Relaxed structures from a DFT study of interstitial O near the interface of amorphous Al2O3 on amorphous InGaZnO4

They can include metastable forms and reference structures, such as a clean host or a free molecule. Learned potentials proposed many of the starting structures, and made any amorphous part.

A periodic cell (Al104Ga40In40O317Zn40, charge -1, net moment 1 μB), relaxed in HSE06:
541
Lattice="11 11 0 -11 11 0 0 0 25.6374" pbc="T T T"
O -3.43 9.462 0.202
O 7.576 9.46 0.207
O 0.268 9.905 0.205
O 0.264 20.899 0.212
Ga -2.698 3.746 0.295
Ga -2.709 14.742 0.305
In 2.58 3.941 0.486
In 2.566 14.931 0.473
O -5.313 7.182 0.625
O 5.678 7.196 0.614
Zn -4.091 11.233 0.634
Zn 6.92 11.225 0.648
Zn -7.449 11.537 0.673
Zn 3.549 11.542 0.664
In -1.595 9.074 1.022
Ga -5.321 16.31 1.046
Ga 5.676 16.296 1.042
In -1.595 20.066 1.036
O -2.027 5.324 1.063
In -0.05 6.127 1.148
In -7.441 7.496 1.056
In 3.568 7.517 1.066
O 1.383 7.709 1.109
O -5.171 14.226 1.149
O -2.028 16.325 1.052
O 1.376 18.699 1.107
O 5.837 14.213 1.155
In -0.054 17.121 1.154
O 3.827 5.394 1.274
O 3.827 16.374 1.256
O -1.919 2.681 1.606
Zn -0.006 2.878 1.617
O -7.672 9.796 1.572
O 3.331 9.812 1.583
O -7.939 13.204 1.638
O 3.067 13.204 1.631
O -1.938 13.691 1.631
Zn -0.033 13.884 1.623
O 0.379 0.945 1.71
O 0.384 11.954 1.705
Zn -9.547 9.634 1.813
Zn 1.451 9.65 1.811
O 0.913 4.473 2.183
O 0.917 15.463 2.18
O -5.23 11.291 2.27
O 5.819 11.282 2.314
O -2.197 10.576 2.43
O -1.351 7.535 2.495
O 8.799 10.558 2.463
Ga -5.248 13.108 2.546
O -1.353 18.527 2.506
Ga 5.814 13.101 2.552
O -4.629 5.542 2.826
O -4.633 16.587 2.821
Zn -2.561 5.798 2.919
Zn -2.585 16.787 2.906
O -6.765 7.653 3.056
O 4.269 7.699 3.075
Ga -0.642 11.298 3.067
Ga 10.366 11.277 3.073
Ga -8.132 13.026 3.448
Ga 2.852 13.017 3.428
Zn -2.136 2.853 3.518
O 0.394 9.728 3.471
In -6.753 9.852 3.457
In 4.236 9.872 3.479
O 0.405 20.711 3.481
Zn -2.177 13.847 3.561
O 1.045 6.711 3.707
O 1.044 17.693 3.701
O -3.88 13.023 3.775
O 7.165 13.054 3.807
Ga -0.266 7.98 3.929
O -6.402 13.695 3.879
O 4.611 13.652 3.874
Zn 4.986 15.649 3.948
Zn -6.034 15.676 3.931
Ga -0.268 18.963 3.94
Ga 1.339 4.869 3.977
In -3.665 10.869 4.032
Ga 1.346 15.853 3.974
In 7.367 10.896 4.111
O -8.103 11.341 4.122
O 2.889 11.353 4.137
O -1.685 4.554 4.242
In -5.017 7.262 4.244
O -4.942 9.287 4.205
O -1.735 15.569 4.244
O 1.632 3.002 4.347
Zn 2.859 7.124 4.279
In 5.988 7.324 4.295
O 1.639 13.994 4.345
Zn 2.85 18.105 4.274
O 5.999 9.391 4.406
O -0.871 12.479 4.449
O -0.887 1.446 4.467
O 3.193 5.192 4.557
O 3.219 16.167 4.56
O -3.12 6.894 4.973
Zn -9.397 10.182 5.041
O -3.131 17.928 5.004
O -8.03 8.828 5.119
O 2.923 8.852 5.117
Zn 1.556 10.213 5.051
O -2.324 10.1 5.459
O 8.734 10.059 5.475
Ga -5.098 13.447 5.514
Ga 5.75 13.421 5.49
O 6.192 15.23 5.493
O -4.872 15.331 5.479
Zn 0.184 2.935 5.689
O -0.413 8.124 5.717
O -4.875 11.565 5.731
Zn 0.254 13.907 5.735
O -0.381 19.106 5.73
O 0.877 4.917 5.913
In -2.737 5.024 5.934
O 6.61 11.889 5.937
O 0.903 15.914 5.901
In -2.803 16.014 5.932
O -5.956 6.842 6.115
O 5.004 6.892 6.128
O -3.343 13.068 6.295
In 2.845 4.067 6.382
In -1.406 11.657 6.416
In 2.848 15.088 6.407
In -2.383 8.252 6.519
In 9.763 11.527 6.453
O -6.749 13.408 6.606
O 4.214 13.37 6.6
In -2.355 19.224 6.553
Zn 0.271 6.57 6.708
O -10.226 10.724 6.711
O 0.747 10.782 6.712
Zn 0.271 17.539 6.714
In -7.141 8.302 6.933
In 3.815 8.339 6.932
O -1.213 2.588 7.037
Zn -8.128 11.99 7.085
Zn 2.805 11.971 7.108
O 1.568 2.525 7.176
O -1.039 13.629 7.156
O 1.632 13.557 7.233
O -1.623 6.334 7.349
O -6.899 10.396 7.31
O 4.154 10.432 7.286
Zn -5.332 5.421 7.373
Zn -5.381 16.454 7.371
O -1.605 17.322 7.36
O 1.699 7.754 7.608
O 1.725 18.714 7.614
In 6.39 10.832 7.663
In -4.607 10.855 7.658
O -3.55 4.43 7.761
O -3.971 8.821 7.763
O 7.075 8.835 7.809
O -3.599 15.517 7.788
Ga 0.787 9.381 7.914
Ga 0.824 20.332 7.93
O 4.04 15.531 8.044
O 3.991 4.551 8.051
O 8.462 11.431 8.134
O -2.556 11.377 8.185
In -2.937 13.579 8.4
In 8.12 13.559 8.491
Ga 4.455 13.735 8.571
Ga -6.549 13.753 8.569
O -0.864 9.078 8.692
O -4.918 12.861 8.698
O 6.119 12.896 8.667
O -0.855 20.081 8.686
In 0.282 3.017 8.794
In 0.274 14.003 8.844
Zn -2.436 5.527 8.994
O -6.805 8.33 9.024
O 4.184 8.369 9.022
Zn -2.43 16.521 9.006
O -7.64 12.19 9.142
Ga -7.112 10.233 9.195
Ga 3.897 10.259 9.185
O 3.381 12.186 9.158
O -5.048 6.134 9.27
O 5.902 6.167 9.279
O 1.976 9.811 9.341
O -9.024 9.785 9.369
O -0.016 1.125 9.599
O -1.545 3.797 9.608
Zn 2.243 7.658 9.579
In -4.697 8.165 9.622
In 6.293 8.172 9.64
O -1.61 14.772 9.618
Zn 2.26 18.625 9.582
O -0.009 12.138 9.712
O -5.292 10.361 9.777
O 5.723 10.389 9.775
O 1.692 3.908 10
In -1.607 10.919 9.988
In 9.401 10.909 9.958
O 1.703 14.916 10.011
O -2.661 7.062 10.227
Ga -1.006 7.919 10.169
Zn -9.305 11.537 10.16
Zn 1.704 11.518 10.208
O -2.661 18.059 10.235
Ga -1.008 18.911 10.17
Ga 4.682 5.325 10.339
Ga 4.713 16.314 10.339
O 0.5 6.947 10.409
O -6.461 14.466 10.381
O 4.55 14.453 10.384
O 0.504 17.947 10.414
Zn -4.833 12.209 10.573
Zn 6.169 12.231 10.559
O -2.903 12.442 10.638
O 8.12 12.475 10.589
O 3.208 6.466 10.762
O 3.231 17.444 10.762
Ga 2.889 3.033 11.176
Ga 2.897 14.037 11.187
O -1.239 9.374 11.344
O -1.247 20.381 11.332
In 1.241 5.36 11.588
In 1.243 16.357 11.596
In -1.795 2.844 11.694
O -8.804 12.443 11.746
In -1.811 13.847 11.666
O 2.223 12.446 11.775
O -7.616 9.371 11.875
O 3.375 9.384 11.878
O -5.544 5.944 12.013
O 5.439 5.951 12.017
Zn -3.455 6.265 11.96
Ga -6.763 7.529 11.989
Ga 4.226 7.536 11.99
O -5.103 8.499 11.971
O 5.887 8.508 11.964
Zn -3.466 17.255 11.959
O -0.053 3.735 12.178
O 5.292 12.22 12.248
O -0.062 14.733 12.165
O -5.733 12.217 12.255
O -2.861 4.512 12.401
Zn -6.001 10.335 12.436
Zn 4.992 10.343 12.437
O -2.865 15.51 12.412
O 2.856 4.279 12.499
O 2.861 15.282 12.51
O -0.837 1.158 12.84
O -0.838 12.171 12.859
Ga 0.987 1.306 13.113
Ga -1.203 8.918 13.128
Ga 0.985 12.315 13.121
Ga -1.206 19.918 13.12
O -2.699 7.738 13.224
O -2.705 18.744 13.216
Zn 4.367 4.911 13.428
Ga -8.713 9.118 13.356
Ga 2.284 9.125 13.363
Zn 4.373 15.916 13.433
O 0.552 19.268 13.447
O 3.276 7.363 13.529
O 0.555 8.272 13.456
O 3.28 18.352 13.525
O 0.631 5.598 13.673
Ga -5.054 13.044 13.711
Ga 5.955 13.047 13.71
O 0.619 16.593 13.672
Ga -4.306 8.433 13.771
Ga 6.688 8.435 13.766
O 7.803 13.198 13.829
Al 0.017 3.999 13.927
O -9.461 10.766 13.948
O -3.211 13.196 13.852
Al -0.001 14.992 13.912
O 1.537 10.772 13.955
O -5.123 14.849 14.021
O 5.888 14.85 14.017
Al -3.225 4.064 14.068
O -4.742 10.183 14.09
O 6.255 10.185 14.087
Al -3.23 15.056 14.074
O 1.035 2.635 14.357
O 1.034 13.649 14.361
O -1.51 9.922 14.611
O 9.492 9.925 14.604
Al 0.666 6.97 14.677
Al 0.661 17.967 14.672
O -1.51 3.879 14.847
In -1.693 12.053 14.811
In 9.312 12.053 14.806
O -1.513 14.878 14.854
O -3.522 5.575 15.05
O -7.892 9.226 15.124
O 3.11 9.232 15.13
O -3.525 16.573 15.051
O -5.248 7.606 15.229
O 5.75 7.608 15.226
Al -7.34 7.505 15.338
Al 3.661 7.509 15.34
O 4.144 5.699 15.36
O -5.679 12.446 15.39
O 5.326 12.451 15.386
O 4.147 16.698 15.362
O -0.786 7.227 15.623
O -0.79 18.227 15.618
Al -9.046 10.438 15.689
Al 1.953 10.441 15.693
Al -4.805 10.93 15.686
Al 6.194 10.93 15.684
Al -5.156 5.679 15.837
O 1.994 6.767 15.771
Al -5.158 16.677 15.835
O 1.991 17.763 15.763
O 3.083 3.408 15.873
O 3.084 14.409 15.875
Al 1.402 2.541 16.122
Al 2.498 5.058 16.135
Al -2.348 6.479 16.067
Al -1.163 8.964 16.072
Al 1.401 13.544 16.125
Al 2.497 16.058 16.137
Al -2.352 17.478 16.066
Al -1.164 19.963 16.066
O -3.166 11.293 16.242
O 7.834 11.297 16.235
O -8.761 12.01 16.323
O 2.241 12.014 16.325
O -0.466 1.882 16.419
O 0.711 4.272 16.381
O -2.801 8.231 16.38
O 8.198 8.233 16.375
O 0.467 9.663 16.396
O -0.464 12.883 16.427
Al -6.397 13.752 16.434
Al 4.604 13.753 16.434
O 0.713 15.274 16.403
O 0.466 20.661 16.392
Al -1.15 3.578 16.678
Al -1.15 14.579 16.682
O -5.461 9.75 16.804
O 5.539 9.752 16.803
O -5.244 15.09 16.786
O 5.759 15.089 16.784
Al -4.484 8.211 16.937
Al 6.514 8.211 16.934
O -2.074 5.132 17.209
O -2.918 13.793 17.233
O 8.084 13.794 17.23
O -2.075 16.133 17.21
O -7.027 7.676 17.3
O 3.975 7.677 17.301
O -4.347 6.385 17.371
O -4.347 17.387 17.367
Al -3.706 4.301 17.627
Al -3.707 15.301 17.628
O -8.274 10.164 17.695
O 2.726 10.167 17.698
Al -3.09 12.146 17.785
Al 7.911 12.146 17.782
O 2.599 5.229 17.899
Al -6.804 9.321 17.852
Al 4.196 9.322 17.851
O -6.703 12.92 17.943
O 4.301 12.919 17.942
O 2.602 16.231 17.901
O 1.534 2.543 18.113
Al 0.981 9.578 18.106
O 1.536 13.542 18.119
Al 0.98 20.576 18.104
Al -8.367 12.049 18.163
Al 2.634 12.051 18.166
Al 2.755 6.895 18.351
Al 2.757 17.895 18.354
O -0.71 3.486 18.527
Al 1.125 4.326 18.501
O -0.713 14.486 18.531
Al 1.124 15.328 18.495
O 1.381 7.945 18.576
O -0.812 9.081 18.572
O 1.382 18.945 18.577
O -0.81 20.081 18.571
Al -0.104 1.793 18.713
O -4.263 8.489 18.718
O 6.738 8.49 18.715
O -4.507 11.531 18.655
O 6.496 11.532 18.653
Al -0.105 12.794 18.712
O 0.096 5.751 18.847
O -1.665 11.806 18.762
O 9.336 11.805 18.759
O 0.095 16.752 18.849
O -10.137 11.189 18.863
O 0.862 11.19 18.865
Al -3.798 6.776 19.147
Al -3.799 17.776 19.145
Al -1.543 5.038 19.216
Al -1.544 16.039 19.217
O -3.541 4.729 19.334
O -2.065 6.823 19.344
Al -0.31 7.425 19.273
O -3.543 15.731 19.334
O -2.066 17.824 19.344
Al -0.31 18.425 19.275
Al -5.881 12.496 19.48
Al 5.122 12.495 19.48
O -6.445 9.347 19.633
O 4.555 9.348 19.633
Al -1.512 10.294 19.661
Al 9.489 10.294 19.66
Al -4.616 9.962 19.794
Al 6.385 9.961 19.793
O -7.656 11.867 19.895
O 3.348 11.868 19.896
O 3.468 6.764 19.964
O 3.472 17.762 19.965
O 1.836 4.272 20.305
O 1.837 15.273 20.304
O -5.045 6.383 20.355
O 5.951 6.384 20.351
O 0.439 1.895 20.493
O -3.003 10.168 20.506
O 7.998 10.168 20.504
O 0.437 12.896 20.494
O -5.017 13.796 20.452
O 5.986 13.794 20.454
Al 4.854 7.763 20.749
Al -10.03 11.181 20.744
Al 0.967 11.182 20.745
Al -6.144 7.763 20.75
O 2.058 9.745 20.85
Al -4.853 15.618 20.78
Al 6.15 15.617 20.781
O -1.226 4.701 20.943
O -8.941 9.742 20.85
O -5.424 11.347 20.886
O 5.58 11.345 20.885
O -1.228 15.702 20.945
Al 2.937 5.468 21.025
O 0.112 7.454 20.996
Al -7.251 10.448 20.953
Al 3.751 10.447 20.954
Al 2.939 16.466 21.026
O 0.112 18.454 20.997
O -0.565 10.358 21.1
O -0.563 21.358 21.098
Al 1.303 3.03 21.445
Al 1.302 14.032 21.443
O -4.792 8.781 21.455
O 6.209 8.78 21.452
O 4.362 4.562 21.612
O 4.365 15.56 21.615
Al 0.07 5.767 21.805
Al 1.663 8.159 21.765
Al -4.405 12.662 21.812
Al 6.601 12.659 21.81
Al 0.07 16.766 21.805
Al 1.663 19.157 21.767
O -7.376 8.273 22.005
O 3.624 8.277 22.004
O 1.841 6.283 22.148
Al -3.407 9.62 22.133
Al 7.595 9.618 22.13
O 1.842 17.282 22.147
O -2.743 13.343 22.24
O 8.261 13.343 22.241
O -3.817 4.848 22.296
O -3.819 15.852 22.294
Al -2.13 4.199 22.385
Al -2.135 15.199 22.384
O -8.321 13.453 22.48
O 2.68 13.453 22.476
O 0.457 3.99 22.631
O -9.999 11.428 22.555
O 1 11.429 22.556
O 0.458 14.991 22.631
O -7.139 10.94 22.751
O 3.863 10.943 22.753
Al -0.397 10.223 22.882
Al -6.868 14.363 22.895
Al 4.136 14.356 22.895
Al -0.396 21.221 22.881
O -1.948 9.069 22.992
O 9.053 9.067 22.989
O -4.009 11.105 23.004
O 6.999 11.105 23.003
O -1.212 5.932 23.079
O -5.397 13.401 23.113
O 5.604 13.386 23.115
O -1.209 16.93 23.082
O 0.754 8.827 23.266
Al -8.536 11.858 23.304
Al 2.465 11.86 23.3
O 0.753 19.826 23.267
O -5.966 6.452 23.577
O 5.032 6.456 23.568
Al -6.856 7.914 23.628
Al 4.147 7.92 23.627
Al -4.424 5.756 23.698
Al -5.654 10.834 23.717
Al 5.352 10.841 23.716
Al -4.426 16.759 23.696
Al -1.719 7.452 23.752
Al -1.719 18.451 23.752
Al -2.303 12.726 23.856
Al 8.699 12.719 23.856
O -1.685 3.539 24.187
O -3.419 7.155 24.181
O -5.64 9.13 24.235
O 5.366 9.136 24.227
O -1.017 11.529 24.175
O 9.985 11.524 24.175
O -1.69 14.539 24.185
O -3.42 18.158 24.176
Al 0.101 3.925 24.318
Al 0.092 14.935 24.316
O -6.953 14.476 24.661
O 4.051 14.462 24.662
O 2.832 8.051 24.759
O 2.825 19.037 24.755
Al 1.042 8.383 25
O -8.855 11.54 24.964
O 2.145 11.551 24.961
Al 5.71 13.641 25.006
Al -5.295 13.65 25.003
Al 1.035 19.375 25.001
O -4.314 4.604 25.085
O -4.316 15.613 25.084
O 0.997 5.122 25.218
O -0.736 7.653 25.217
Al -4.449 8.212 25.178
Al 6.555 8.219 25.172
O -5.813 11.817 25.196
O 5.197 11.808 25.209
O -3.501 12.963 25.165
O 7.503 12.958 25.165
O 0.992 16.129 25.215
O -0.741 18.652 25.219
O 0.568 2.562 25.323
O 0.564 13.574 25.326
Al 0.433 0.734 25.483
Al 0.432 11.744 25.48
